Crystal record: TiN2O6F2 (P-3m1)

This crystal was derived from TiP2O6F2 (P-3m1; itself a constructed crystal) by replacing P by N.

Structure relaxed by r2SCAN+D3(BJ) in the program VASP. Also run on that structure: G0W0@r2SCAN (VASP).

Computing times, on virtual CPUs of a shared Intel Xeon server
Method | k-points | One run
r2SCAN+D3(BJ) (VASP) | 6×6×5 | not given
r2SCAN+D3(BJ) (GPAW) | 6×6×5 | 8.8 min on 8 CPUs
r2SCAN+rVV10 (VASP) | 6×6×5 | not given
HSE06+D3 (VASP) | 3×3×3 | not given
G0W0@r2SCAN (VASP) | 3×3×3 | not given
evGW0@r2SCAN (VASP) | 3×3×2 | not given
G0W0+BSE (VASP) | 7×7×5 | not given
One run is the wall time to compute the 11-atom cell from scratch, at fixed geometry with those k-points, plus any analysis of its bands, orbitals and charges, which differs between methods. Semilocal runs correct the energies, forces and stresses of HSE06+D3 (VASP) for a coarse k-mesh, and a single run's time leaves them out. The time of a method with +BSE in its name includes its semilocal bands and screening, but not the run whose gap it borrows.

A machine-learned potential finds that this structure, once disturbed, distorts and gains at least 44 meV per atom. The G0W0@r2SCAN gap is rough, as its basis and k-mesh aren't fully converged.

Property | Method and value
Band gap (eV) | r2SCAN+D3(BJ) gives 1.67, G0W0@r2SCAN gives 3.11
Formation energy (eV/atom) | r2SCAN+D3(BJ) gives −0.863
Volume per atom (Å³) | r2SCAN+D3(BJ) gives 10.74
Harmonic-mean electron mass (m_e) | r2SCAN+D3(BJ) gives 0.960

In r2SCAN+D3(BJ) the gap is direct; the valence edge is mainly O p; the conduction edge is mainly Ti d. The self-consistent evGW0@r2SCAN in the program VASP gives a band gap of 3.59 eV. The machine-learned potential SevenNet-0+D3(BJ) disagrees on the volume per atom, giving 11.74 Å³. Excitons were added by the Bethe-Salpeter equation (G0W0+BSE, in VASP), on r2SCAN bands moved rigidly to the gap of G0W0@r2SCAN. In tests, such excitons' binding energies lay 10 to 90% above those of published calculations. The ions are held still. In a polar crystal their screening weakens the real binding, at times severalfold if it is well under 1 eV. In G0W0+BSE, the lowest direct exciton's binding energy is 0.71 eV. The binding energy counts from the smallest direct gap, and that exciton is dark or weak.

At 0 K, the machine-learned potential SevenNet-0+D3(BJ) finds it unstable, with imaginary vibration at the zone centre (down to 139i cm⁻¹).

The crystal is trigonal (P-3m1). Its primitive cell in POSCAR format:
TiN2O6F2
1.0
4.8843 0 0
-2.4422 4.23 0
0 0 5.7201
O F N Ti
6 2 2 1
Direct
0.1832 0.8168 0.2002
0.8168 0.1832 0.7998
0.1832 0.3664 0.2002
0.8168 0.6336 0.7998
0.6336 0.8168 0.2002
0.3664 0.1832 0.7998
0.3333 0.6667 0.5205
0.6667 0.3333 0.4795
0.3333 0.6667 0.2501
0.6667 0.3333 0.7499
0 0 0